Relaxed crystal structures

NiIn24As7Se48 (P1), relaxed in r2SCAN+rVV10:
{"group": "P1", "cell": {"a": 13.221, "b": 12.857, "c": 14.84, "alpha": 109.45, "beta": 85.49, "gamma": 113.83}, "sites": [["In", "1a", 0.1185, 0.1484, 0.9763], ["In", "1a", 0.8796, 0.5883, 0.7629], ["In", "1a", 0.2785, 0.5073, 0.831], ["In", "1a", 0.7379, 0.2399, 0.9041], ["In", "1a", 0.6444, 0.5394, 0.9077], ["In", "1a", 0.3523, 0.1864, 0.83], ["In", "1a", 0.1168, 0.3913, 0.2232], ["In", "1a", 0.8815, 0.8262, 0.0214], ["In", "1a", 0.2792, 0.7573, 0.0813], ["In", "1a", 0.7296, 0.4632, 0.1467], ["In", "1a", 0.6453, 0.7907, 0.1629], ["In", "1a", 0.36, 0.439, 0.0819], ["In", "1a", 0.1134, 0.6397, 0.4716], ["In", "1a", 0.8815, 0.0897, 0.2668], ["In", "1a", 0.28, 0.0055, 0.3313], ["In", "1a", 0.7172, 0.7076, 0.4011], ["In", "1a", 0.6449, 0.0394, 0.4068], ["In", "1a", 0.3548, 0.6866, 0.3318], ["In", "1a", 0.1135, 0.891, 0.7218], ["In", "1a", 0.8826, 0.3389, 0.5151], ["In", "1a", 0.2789, 0.2577, 0.5814], ["In", "1a", 0.7157, 0.9653, 0.6522], ["In", "1a", 0.6437, 0.2914, 0.6562], ["In", "1a", 0.3521, 0.9363, 0.5815], ["Ni", "1a", 0.7868, 0.2087, 0.1131], ["As", "1a", 0.2305, 0.5087, 0.6016], ["As", "1a", 0.7619, 0.45, 0.3703], ["As", "1a", 0.226, 0.7601, 0.8569], ["As", "1a", 0.7626, 0.7147, 0.632], ["As", "1a", 0.2394, 0.0201, 0.1085], ["As", "1a", 0.7684, 0.9747, 0.8898], ["As", "1a", 0.239, 0.2623, 0.3498], ["Se", "1a", 0.339, 0.2083, 0.0188], ["Se", "1a", 0.6598, 0.52, 0.7195], ["Se", "1a", 0.4066, 0.4365, 0.8933], ["Se", "1a", 0.5938, 0.2902, 0.8432], ["Se", "1a", 0.0916, 0.6627, 0.7138], ["Se", "1a", 0.8962, 0.0895, 0.0329], ["Se", "1a", 0.8733, 0.3867, 0.0488], ["Se", "1a", 0.1418, 0.3447, 0.6841], ["Se", "1a", 0.3775, 0.7058, 0.7934], ["Se", "1a", 0.6474, 0.0698, 0.9854], ["Se", "1a", 0.863, 0.6012, 0.9442], ["Se", "1a", 0.1352, 0.1223, 0.7923], ["Se", "1a", 0.3373, 0.4574, 0.2692], ["Se", "1a", 0.6714, 0.7744, 0.9734], ["Se", "1a", 0.4063, 0.686, 0.1437], ["Se", "1a", 0.5982, 0.5411, 0.0952], ["Se", "1a", 0.0832, 0.9217, 0.9665], ["Se", "1a", 0.9025, 0.3057, 0.2589], ["Se", "1a", 0.8575, 0.6249, 0.3001], ["Se", "1a", 0.1407, 0.594, 0.9348], ["Se", "1a", 0.3798, 0.9502, 0.0355], ["Se", "1a", 0.644, 0.2691, 0.1911], ["Se", "1a", 0.8648, 0.8601, 0.2037], ["Se", "1a", 0.1431, 0.376, 0.0415], ["Se", "1a", 0.3323, 0.7064, 0.5199], ["Se", "1a", 0.6606, 0.0153, 0.2197], ["Se", "1a", 0.4052, 0.9349, 0.3946], ["Se", "1a", 0.5924, 0.7886, 0.3478], ["Se", "1a", 0.0977, 0.1615, 0.2131], ["Se", "1a", 0.9046, 0.5625, 0.5221], ["Se", "1a", 0.8512, 0.8754, 0.5492], ["Se", "1a", 0.1438, 0.8486, 0.183], ["Se", "1a", 0.3835, 0.1935, 0.2775], ["Se", "1a", 0.6117, 0.5082, 0.4338], ["Se", "1a", 0.8628, 0.109, 0.4488], ["Se", "1a", 0.1385, 0.6221, 0.2902], ["Se", "1a", 0.3339, 0.958, 0.7698], ["Se", "1a", 0.6608, 0.2675, 0.4671], ["Se", "1a", 0.4048, 0.1859, 0.6439], ["Se", "1a", 0.5916, 0.0418, 0.5938], ["Se", "1a", 0.0958, 0.4069, 0.4596], ["Se", "1a", 0.8995, 0.8185, 0.7724], ["Se", "1a", 0.8548, 0.1269, 0.7983], ["Se", "1a", 0.1461, 0.0981, 0.4318], ["Se", "1a", 0.3819, 0.4531, 0.54], ["Se", "1a", 0.6128, 0.7728, 0.6962], ["Se", "1a", 0.8607, 0.3578, 0.6972], ["Se", "1a", 0.1358, 0.8724, 0.5405]]}

CuIn24As7Se48 (P1), relaxed in r2SCAN+rVV10:
{"group": "P1", "cell": {"a": 13.397, "b": 12.767, "c": 14.774, "alpha": 109.05, "beta": 85.48, "gamma": 114.22}, "sites": [["In", "1a", 0.1185, 0.1484, 0.9763], ["In", "1a", 0.885, 0.5936, 0.7709], ["In", "1a", 0.2818, 0.5149, 0.8337], ["In", "1a", 0.7275, 0.2342, 0.9153], ["In", "1a", 0.6512, 0.5426, 0.9138], ["In", "1a", 0.3507, 0.1957, 0.8325], ["In", "1a", 0.113, 0.396, 0.2249], ["In", "1a", 0.8868, 0.8426, 0.0233], ["In", "1a", 0.2825, 0.7647, 0.0836], ["In", "1a", 0.7187, 0.4684, 0.1592], ["In", "1a", 0.6528, 0.7956, 0.1646], ["In", "1a", 0.3528, 0.4467, 0.083], ["In", "1a", 0.1139, 0.6464, 0.474], ["In", "1a", 0.8899, 0.0954, 0.2746], ["In", "1a", 0.2863, 0.0178, 0.3332], ["In", "1a", 0.721, 0.7219, 0.4093], ["In", "1a", 0.652, 0.0449, 0.4119], ["In", "1a", 0.3498, 0.6964, 0.3324], ["In", "1a", 0.1152, 0.8964, 0.7246], ["In", "1a", 0.8862, 0.3456, 0.5199], ["In", "1a", 0.2827, 0.2651, 0.5838], ["In", "1a", 0.719, 0.9736, 0.6612], ["In", "1a", 0.6517, 0.2937, 0.6632], ["In", "1a", 0.3508, 0.946, 0.5833], ["Cu", "1a", 0.7688, 0.2051, 0.1338], ["As", "1a", 0.2329, 0.5183, 0.6052], ["As", "1a", 0.7623, 0.4597, 0.3812], ["As", "1a", 0.2335, 0.7704, 0.858], ["As", "1a", 0.7664, 0.7195, 0.6385], ["As", "1a", 0.238, 0.0224, 0.1073], ["As", "1a", 0.7698, 0.9736, 0.8944], ["As", "1a", 0.2389, 0.273, 0.355], ["Se", "1a", 0.3367, 0.2168, 0.0217], ["Se", "1a", 0.6669, 0.523, 0.7249], ["Se", "1a", 0.4094, 0.4458, 0.8965], ["Se", "1a", 0.5938, 0.2921, 0.8493], ["Se", "1a", 0.0944, 0.6689, 0.718], ["Se", "1a", 0.9066, 0.0763, 0.0311], ["Se", "1a", 0.8576, 0.3829, 0.0642], ["Se", "1a", 0.1466, 0.3509, 0.6868], ["Se", "1a", 0.3807, 0.7127, 0.7915], ["Se", "1a", 0.6433, 0.0564, 0.9886], ["Se", "1a", 0.8665, 0.6109, 0.9537], ["Se", "1a", 0.1358, 0.128, 0.7932], ["Se", "1a", 0.3329, 0.4664, 0.2716], ["Se", "1a", 0.6703, 0.7744, 0.9754], ["Se", "1a", 0.4098, 0.6963, 0.1471], ["Se", "1a", 0.5943, 0.5444, 0.0993], ["Se", "1a", 0.0947, 0.9196, 0.9683], ["Se", "1a", 0.9041, 0.312, 0.2714], ["Se", "1a", 0.8545, 0.6338, 0.3059], ["Se", "1a", 0.1461, 0.6013, 0.9373], ["Se", "1a", 0.3822, 0.9602, 0.0379], ["Se", "1a", 0.6251, 0.2779, 0.2094], ["Se", "1a", 0.868, 0.8635, 0.2058], ["Se", "1a", 0.1379, 0.3786, 0.0423], ["Se", "1a", 0.3322, 0.7156, 0.5212], ["Se", "1a", 0.6721, 0.0259, 0.2221], ["Se", "1a", 0.4103, 0.9463, 0.3971], ["Se", "1a", 0.5942, 0.7951, 0.3492], ["Se", "1a", 0.0989, 0.1669, 0.2157], ["Se", "1a", 0.9073, 0.5712, 0.5278], ["Se", "1a", 0.8543, 0.8865, 0.558], ["Se", "1a", 0.1492, 0.8544, 0.1875], ["Se", "1a", 0.387, 0.2138, 0.2877], ["Se", "1a", 0.6192, 0.5242, 0.4511], ["Se", "1a", 0.8661, 0.1136, 0.4565], ["Se", "1a", 0.1357, 0.6289, 0.2918], ["Se", "1a", 0.3342, 0.9662, 0.7721], ["Se", "1a", 0.6664, 0.2732, 0.4733], ["Se", "1a", 0.4097, 0.1963, 0.6474], ["Se", "1a", 0.5931, 0.0443, 0.5985], ["Se", "1a", 0.0964, 0.4155, 0.4645], ["Se", "1a", 0.9045, 0.8243, 0.7797], ["Se", "1a", 0.8539, 0.1366, 0.8091], ["Se", "1a", 0.15, 0.1036, 0.4354], ["Se", "1a", 0.3806, 0.4615, 0.5389], ["Se", "1a", 0.6187, 0.7768, 0.7042], ["Se", "1a", 0.8663, 0.3624, 0.7029], ["Se", "1a", 0.1366, 0.8798, 0.5426]]}

In24IrAs7Se48 (P1), relaxed in r2SCAN+rVV10:
{"group": "P1", "cell": {"a": 13.591, "b": 12.629, "c": 14.765, "alpha": 109.18, "beta": 84.72, "gamma": 114.19}, "sites": [["In", "1a", 0.1185, 0.1484, 0.9763], ["In", "1a", 0.8932, 0.5809, 0.7628], ["In", "1a", 0.2924, 0.5128, 0.8256], ["In", "1a", 0.7288, 0.2179, 0.908], ["In", "1a", 0.6658, 0.5251, 0.9112], ["In", "1a", 0.3449, 0.1943, 0.8256], ["In", "1a", 0.1164, 0.3937, 0.2252], ["In", "1a", 0.8964, 0.8263, 0.0182], ["In", "1a", 0.2935, 0.764, 0.0755], ["In", "1a", 0.7256, 0.4511, 0.1513], ["In", "1a", 0.6716, 0.7795, 0.1601], ["In", "1a", 0.3496, 0.4474, 0.0766], ["In", "1a", 0.1162, 0.6429, 0.473], ["In", "1a", 0.9058, 0.083, 0.2745], ["In", "1a", 0.2932, 0.0111, 0.3253], ["In", "1a", 0.724, 0.706, 0.4014], ["In", "1a", 0.6694, 0.0346, 0.4117], ["In", "1a", 0.346, 0.6966, 0.3249], ["In", "1a", 0.1168, 0.8928, 0.7222], ["In", "1a", 0.8963, 0.3381, 0.5138], ["In", "1a", 0.292, 0.2617, 0.5762], ["In", "1a", 0.7188, 0.9571, 0.656], ["In", "1a", 0.6655, 0.2788, 0.6606], ["In", "1a", 0.347, 0.9449, 0.5765], ["Ir", "1a", 0.7787, 0.1793, 0.1284], ["As", "1a", 0.2396, 0.5148, 0.5971], ["As", "1a", 0.7638, 0.4392, 0.3712], ["As", "1a", 0.2378, 0.7675, 0.8515], ["As", "1a", 0.7694, 0.7036, 0.6344], ["As", "1a", 0.2475, 0.026, 0.103], ["As", "1a", 0.7737, 0.9568, 0.8883], ["As", "1a", 0.2467, 0.2694, 0.3472], ["Se", "1a", 0.3356, 0.2154, 0.0155], ["Se", "1a", 0.6769, 0.5088, 0.7224], ["Se", "1a", 0.4171, 0.4458, 0.8926], ["Se", "1a", 0.5956, 0.2742, 0.8428], ["Se", "1a", 0.1014, 0.6631, 0.7134], ["Se", "1a", 0.9017, 0.0708, 0.0312], ["Se", "1a", 0.8576, 0.3504, 0.059], ["Se", "1a", 0.1576, 0.3473, 0.6817], ["Se", "1a", 0.385, 0.7128, 0.7821], ["Se", "1a", 0.6474, 0.0413, 0.9869], ["Se", "1a", 0.8772, 0.5925, 0.9462], ["Se", "1a", 0.134, 0.1264, 0.7917], ["Se", "1a", 0.3347, 0.4659, 0.2652], ["Se", "1a", 0.6856, 0.7602, 0.9718], ["Se", "1a", 0.4194, 0.6986, 0.1425], ["Se", "1a", 0.5993, 0.5269, 0.0944], ["Se", "1a", 0.0959, 0.919, 0.9626], ["Se", "1a", 0.9099, 0.3005, 0.2709], ["Se", "1a", 0.8572, 0.6177, 0.2975], ["Se", "1a", 0.1576, 0.5975, 0.9325], ["Se", "1a", 0.3877, 0.9613, 0.0278], ["Se", "1a", 0.6459, 0.2604, 0.2102], ["Se", "1a", 0.8821, 0.8472, 0.2009], ["Se", "1a", 0.1382, 0.3793, 0.0418], ["Se", "1a", 0.3322, 0.7134, 0.5142], ["Se", "1a", 0.6961, 0.0168, 0.2155], ["Se", "1a", 0.4189, 0.9471, 0.3926], ["Se", "1a", 0.6017, 0.7857, 0.3412], ["Se", "1a", 0.1067, 0.1612, 0.2098], ["Se", "1a", 0.9145, 0.5634, 0.526], ["Se", "1a", 0.8525, 0.8697, 0.5506], ["Se", "1a", 0.1593, 0.8504, 0.1807], ["Se", "1a", 0.3883, 0.2042, 0.2707], ["Se", "1a", 0.6196, 0.5036, 0.4385], ["Se", "1a", 0.878, 0.1028, 0.4561], ["Se", "1a", 0.1359, 0.6278, 0.29], ["Se", "1a", 0.3326, 0.9641, 0.766], ["Se", "1a", 0.6769, 0.2599, 0.4698], ["Se", "1a", 0.4169, 0.196, 0.6433], ["Se", "1a", 0.5952, 0.0278, 0.593], ["Se", "1a", 0.1047, 0.408, 0.4584], ["Se", "1a", 0.907, 0.8125, 0.7731], ["Se", "1a", 0.8541, 0.1196, 0.8003], ["Se", "1a", 0.1605, 0.0997, 0.4299], ["Se", "1a", 0.3864, 0.4584, 0.5278], ["Se", "1a", 0.6234, 0.7618, 0.7052], ["Se", "1a", 0.8761, 0.3482, 0.6963], ["Se", "1a", 0.1372, 0.8793, 0.5402]]}

In24RhAs7Se48 (P1), relaxed in r2SCAN+rVV10:
{"group": "P1", "cell": {"a": 13.549, "b": 12.642, "c": 14.763, "alpha": 109.14, "beta": 84.92, "gamma": 114.12}, "sites": [["In", "1a", 0.1185, 0.1484, 0.9763], ["In", "1a", 0.8915, 0.5835, 0.7645], ["In", "1a", 0.2901, 0.5127, 0.8271], ["In", "1a", 0.7286, 0.221, 0.9095], ["In", "1a", 0.6631, 0.5284, 0.9118], ["In", "1a", 0.3458, 0.1944, 0.8269], ["In", "1a", 0.1157, 0.3942, 0.2249], ["In", "1a", 0.894, 0.8302, 0.0189], ["In", "1a", 0.2908, 0.7635, 0.0768], ["In", "1a", 0.7248, 0.454, 0.1526], ["In", "1a", 0.6676, 0.7829, 0.1608], ["In", "1a", 0.3504, 0.4471, 0.0778], ["In", "1a", 0.1158, 0.6436, 0.4729], ["In", "1a", 0.9019, 0.0864, 0.2734], ["In", "1a", 0.2914, 0.012, 0.3265], ["In", "1a", 0.724, 0.7096, 0.4022], ["In", "1a", 0.6657, 0.0371, 0.4107], ["In", "1a", 0.3469, 0.6966, 0.3262], ["In", "1a", 0.1164, 0.8934, 0.7223], ["In", "1a", 0.8941, 0.3398, 0.5146], ["In", "1a", 0.2897, 0.2618, 0.5774], ["In", "1a", 0.7189, 0.9608, 0.6567], ["In", "1a", 0.6629, 0.282, 0.6609], ["In", "1a", 0.3479, 0.9451, 0.5777], ["Rh", "1a", 0.7768, 0.1826, 0.1286], ["As", "1a", 0.2385, 0.5155, 0.5985], ["As", "1a", 0.7634, 0.443, 0.3727], ["As", "1a", 0.2367, 0.7679, 0.8526], ["As", "1a", 0.7686, 0.7067, 0.6349], ["As", "1a", 0.2451, 0.0251, 0.1037], ["As", "1a", 0.7721, 0.9602, 0.8895], ["As", "1a", 0.2457, 0.2704, 0.3485], ["Se", "1a", 0.336, 0.2153, 0.0166], ["Se", "1a", 0.6749, 0.5118, 0.7229], ["Se", "1a", 0.4158, 0.4457, 0.8933], ["Se", "1a", 0.5954, 0.2778, 0.844], ["Se", "1a", 0.0997, 0.664, 0.7139], ["Se", "1a", 0.9023, 0.0724, 0.031], ["Se", "1a", 0.8576, 0.3552, 0.0601], ["Se", "1a", 0.1553, 0.3479, 0.6824], ["Se", "1a", 0.384, 0.7125, 0.784], ["Se", "1a", 0.6448, 0.0432, 0.9859], ["Se", "1a", 0.8753, 0.5966, 0.9478], ["Se", "1a", 0.1342, 0.1267, 0.7919], ["Se", "1a", 0.3348, 0.466, 0.2664], ["Se", "1a", 0.6819, 0.7628, 0.9723], ["Se", "1a", 0.4176, 0.698, 0.1432], ["Se", "1a", 0.5987, 0.53, 0.0953], ["Se", "1a", 0.0953, 0.9192, 0.9636], ["Se", "1a", 0.9085, 0.3041, 0.2711], ["Se", "1a", 0.8572, 0.6209, 0.2986], ["Se", "1a", 0.1549, 0.5978, 0.9331], ["Se", "1a", 0.3858, 0.9605, 0.0296], ["Se", "1a", 0.6431, 0.2627, 0.2091], ["Se", "1a", 0.8792, 0.8515, 0.2017], ["Se", "1a", 0.1383, 0.3792, 0.0416], ["Se", "1a", 0.3325, 0.7138, 0.5153], ["Se", "1a", 0.69, 0.0187, 0.2159], ["Se", "1a", 0.4173, 0.947, 0.3932], ["Se", "1a", 0.6002, 0.7878, 0.3425], ["Se", "1a", 0.105, 0.163, 0.2107], ["Se", "1a", 0.9128, 0.565, 0.5256], ["Se", "1a", 0.8529, 0.8732, 0.5518], ["Se", "1a", 0.1568, 0.8507, 0.1817], ["Se", "1a", 0.3878, 0.2055, 0.2734], ["Se", "1a", 0.6196, 0.508, 0.4401], ["Se", "1a", 0.8754, 0.1051, 0.4551], ["Se", "1a", 0.136, 0.6282, 0.2901], ["Se", "1a", 0.3329, 0.9643, 0.767], ["Se", "1a", 0.6744, 0.2631, 0.4702], ["Se", "1a", 0.4155, 0.1961, 0.6441], ["Se", "1a", 0.5948, 0.0314, 0.5934], ["Se", "1a", 0.1031, 0.4097, 0.4595], ["Se", "1a", 0.9063, 0.8149, 0.7741], ["Se", "1a", 0.8539, 0.1229, 0.8019], ["Se", "1a", 0.1582, 0.1003, 0.4305], ["Se", "1a", 0.3852, 0.4586, 0.5297], ["Se", "1a", 0.6225, 0.7653, 0.7048], ["Se", "1a", 0.8743, 0.351, 0.6972], ["Se", "1a", 0.1372, 0.8795, 0.5404]]}

AgIn24As7Se48 (P1), relaxed in r2SCAN+rVV10:
{"group": "P1", "cell": {"a": 13.399, "b": 12.789, "c": 14.798, "alpha": 109.09, "beta": 85.46, "gamma": 114.26}, "sites": [["In", "1a", 0.1185, 0.1484, 0.9763], ["In", "1a", 0.8831, 0.5943, 0.7687], ["In", "1a", 0.28, 0.5146, 0.8343], ["In", "1a", 0.7255, 0.2316, 0.9108], ["In", "1a", 0.6485, 0.5446, 0.9122], ["In", "1a", 0.3521, 0.1959, 0.8333], ["In", "1a", 0.1142, 0.3963, 0.2265], ["In", "1a", 0.884, 0.8445, 0.0217], ["In", "1a", 0.2807, 0.7647, 0.0843], ["In", "1a", 0.7189, 0.4709, 0.1562], ["In", "1a", 0.6496, 0.7949, 0.1633], ["In", "1a", 0.3519, 0.4465, 0.0836], ["In", "1a", 0.1125, 0.6464, 0.4748], ["In", "1a", 0.8878, 0.095, 0.2758], ["In", "1a", 0.2826, 0.0152, 0.3341], ["In", "1a", 0.7201, 0.7211, 0.4073], ["In", "1a", 0.6495, 0.0444, 0.4135], ["In", "1a", 0.3492, 0.6956, 0.3333], ["In", "1a", 0.1158, 0.8969, 0.7249], ["In", "1a", 0.884, 0.3465, 0.5188], ["In", "1a", 0.2804, 0.2644, 0.5845], ["In", "1a", 0.7197, 0.9743, 0.6577], ["In", "1a", 0.6486, 0.2957, 0.6619], ["In", "1a", 0.3503, 0.9454, 0.5835], ["Ag", "1a", 0.7665, 0.1985, 0.1295], ["As", "1a", 0.2321, 0.5181, 0.606], ["As", "1a", 0.7583, 0.4577, 0.3786], ["As", "1a", 0.2328, 0.7701, 0.8582], ["As", "1a", 0.7658, 0.7192, 0.6364], ["As", "1a", 0.2364, 0.0224, 0.1082], ["As", "1a", 0.7676, 0.9695, 0.8869], ["As", "1a", 0.2344, 0.27, 0.3559], ["Se", "1a", 0.3368, 0.2173, 0.0224], ["Se", "1a", 0.6643, 0.5246, 0.7235], ["Se", "1a", 0.4073, 0.4454, 0.8968], ["Se", "1a", 0.5928, 0.2943, 0.848], ["Se", "1a", 0.0944, 0.6694, 0.7186], ["Se", "1a", 0.9042, 0.0742, 0.0265], ["Se", "1a", 0.8569, 0.3906, 0.0562], ["Se", "1a", 0.1449, 0.3511, 0.6873], ["Se", "1a", 0.3796, 0.7119, 0.7918], ["Se", "1a", 0.6316, 0.0427, 0.9693], ["Se", "1a", 0.8641, 0.6137, 0.9517], ["Se", "1a", 0.137, 0.1283, 0.7937], ["Se", "1a", 0.3325, 0.4658, 0.2722], ["Se", "1a", 0.6667, 0.7754, 0.9741], ["Se", "1a", 0.4076, 0.6957, 0.1476], ["Se", "1a", 0.5927, 0.5456, 0.0979], ["Se", "1a", 0.094, 0.9205, 0.9689], ["Se", "1a", 0.9089, 0.317, 0.2802], ["Se", "1a", 0.8534, 0.6327, 0.3046], ["Se", "1a", 0.1448, 0.6018, 0.9376], ["Se", "1a", 0.3813, 0.9609, 0.0403], ["Se", "1a", 0.6199, 0.2875, 0.2151], ["Se", "1a", 0.865, 0.8634, 0.204], ["Se", "1a", 0.1365, 0.3776, 0.0438], ["Se", "1a", 0.331, 0.715, 0.5219], ["Se", "1a", 0.6686, 0.0245, 0.224], ["Se", "1a", 0.4082, 0.9451, 0.3974], ["Se", "1a", 0.5929, 0.7948, 0.349], ["Se", "1a", 0.0966, 0.1648, 0.2159], ["Se", "1a", 0.9062, 0.5718, 0.5281], ["Se", "1a", 0.854, 0.8855, 0.5554], ["Se", "1a", 0.1466, 0.8538, 0.1874], ["Se", "1a", 0.3833, 0.2122, 0.2902], ["Se", "1a", 0.6175, 0.5248, 0.4507], ["Se", "1a", 0.8639, 0.1141, 0.4576], ["Se", "1a", 0.1354, 0.6288, 0.2927], ["Se", "1a", 0.3345, 0.9662, 0.7722], ["Se", "1a", 0.664, 0.2728, 0.4719], ["Se", "1a", 0.4079, 0.1956, 0.647], ["Se", "1a", 0.5918, 0.0454, 0.5987], ["Se", "1a", 0.0953, 0.4162, 0.466], ["Se", "1a", 0.9044, 0.8239, 0.7775], ["Se", "1a", 0.8544, 0.136, 0.8057], ["Se", "1a", 0.1469, 0.1022, 0.4365], ["Se", "1a", 0.3787, 0.4602, 0.5391], ["Se", "1a", 0.6189, 0.7788, 0.7026], ["Se", "1a", 0.8631, 0.3634, 0.7018], ["Se", "1a", 0.1364, 0.8801, 0.5432]]}

PdIn24As7Se48 (P1), relaxed in r2SCAN+rVV10:
{"group": "P1", "cell": {"a": 13.286, "b": 12.814, "c": 14.834, "alpha": 109.37, "beta": 85.52, "gamma": 113.93}, "sites": [["In", "1a", 0.1185, 0.1484, 0.9763], ["In", "1a", 0.879, 0.5907, 0.7664], ["In", "1a", 0.2768, 0.5089, 0.8319], ["In", "1a", 0.7322, 0.2361, 0.905], ["In", "1a", 0.6442, 0.5414, 0.91], ["In", "1a", 0.3511, 0.1898, 0.8312], ["In", "1a", 0.1138, 0.3924, 0.2242], ["In", "1a", 0.8793, 0.8371, 0.0216], ["In", "1a", 0.2769, 0.7585, 0.0821], ["In", "1a", 0.7246, 0.4639, 0.149], ["In", "1a", 0.6454, 0.7917, 0.163], ["In", "1a", 0.3555, 0.4416, 0.0826], ["In", "1a", 0.1113, 0.6417, 0.4725], ["In", "1a", 0.884, 0.0915, 0.2724], ["In", "1a", 0.2792, 0.0084, 0.3317], ["In", "1a", 0.7164, 0.7113, 0.4022], ["In", "1a", 0.6451, 0.0412, 0.4089], ["In", "1a", 0.3509, 0.6898, 0.3321], ["In", "1a", 0.113, 0.8931, 0.723], ["In", "1a", 0.8815, 0.3419, 0.5173], ["In", "1a", 0.2773, 0.2592, 0.582], ["In", "1a", 0.716, 0.9683, 0.6525], ["In", "1a", 0.6437, 0.2931, 0.6581], ["In", "1a", 0.3497, 0.9394, 0.5821], ["Pd", "1a", 0.7764, 0.1959, 0.1184], ["As", "1a", 0.229, 0.5117, 0.603], ["As", "1a", 0.7591, 0.4522, 0.3731], ["As", "1a", 0.2267, 0.7635, 0.8574], ["As", "1a", 0.7613, 0.7157, 0.6338], ["As", "1a", 0.2362, 0.0205, 0.1082], ["As", "1a", 0.7648, 0.9691, 0.8858], ["As", "1a", 0.2365, 0.2649, 0.3517], ["Se", "1a", 0.3378, 0.2115, 0.0202], ["Se", "1a", 0.66, 0.5221, 0.7214], ["Se", "1a", 0.4049, 0.4393, 0.8946], ["Se", "1a", 0.5921, 0.2918, 0.8445], ["Se", "1a", 0.09, 0.6651, 0.7157], ["Se", "1a", 0.8969, 0.0787, 0.0287], ["Se", "1a", 0.8671, 0.3879, 0.0492], ["Se", "1a", 0.1408, 0.3462, 0.6847], ["Se", "1a", 0.376, 0.7072, 0.7928], ["Se", "1a", 0.6382, 0.058, 0.9769], ["Se", "1a", 0.8619, 0.6086, 0.9484], ["Se", "1a", 0.1346, 0.1245, 0.7929], ["Se", "1a", 0.3337, 0.46, 0.2702], ["Se", "1a", 0.665, 0.7736, 0.9734], ["Se", "1a", 0.4049, 0.6893, 0.1452], ["Se", "1a", 0.5947, 0.5421, 0.0965], ["Se", "1a", 0.0857, 0.9211, 0.9672], ["Se", "1a", 0.9027, 0.309, 0.2674], ["Se", "1a", 0.8544, 0.6266, 0.301], ["Se", "1a", 0.1397, 0.5959, 0.9352], ["Se", "1a", 0.3777, 0.9528, 0.037], ["Se", "1a", 0.6351, 0.2717, 0.1967], ["Se", "1a", 0.8634, 0.8605, 0.2033], ["Se", "1a", 0.1387, 0.3757, 0.0422], ["Se", "1a", 0.3302, 0.7091, 0.5203], ["Se", "1a", 0.6643, 0.0194, 0.2205], ["Se", "1a", 0.4048, 0.9385, 0.3954], ["Se", "1a", 0.5909, 0.7908, 0.3478], ["Se", "1a", 0.0956, 0.1622, 0.2136], ["Se", "1a", 0.9033, 0.566, 0.5239], ["Se", "1a", 0.8504, 0.8776, 0.5506], ["Se", "1a", 0.1424, 0.8499, 0.1842], ["Se", "1a", 0.3818, 0.1996, 0.2815], ["Se", "1a", 0.6112, 0.5129, 0.4382], ["Se", "1a", 0.8614, 0.1105, 0.4537], ["Se", "1a", 0.1354, 0.6243, 0.291], ["Se", "1a", 0.3329, 0.9606, 0.7706], ["Se", "1a", 0.6605, 0.2696, 0.4689], ["Se", "1a", 0.4042, 0.1892, 0.6449], ["Se", "1a", 0.5898, 0.043, 0.5953], ["Se", "1a", 0.0934, 0.4098, 0.4618], ["Se", "1a", 0.8992, 0.821, 0.7742], ["Se", "1a", 0.8534, 0.1281, 0.8001], ["Se", "1a", 0.1446, 0.0988, 0.4329], ["Se", "1a", 0.3787, 0.4551, 0.5396], ["Se", "1a", 0.613, 0.7758, 0.6986], ["Se", "1a", 0.8598, 0.3598, 0.6995], ["Se", "1a", 0.1343, 0.8751, 0.5416]]}
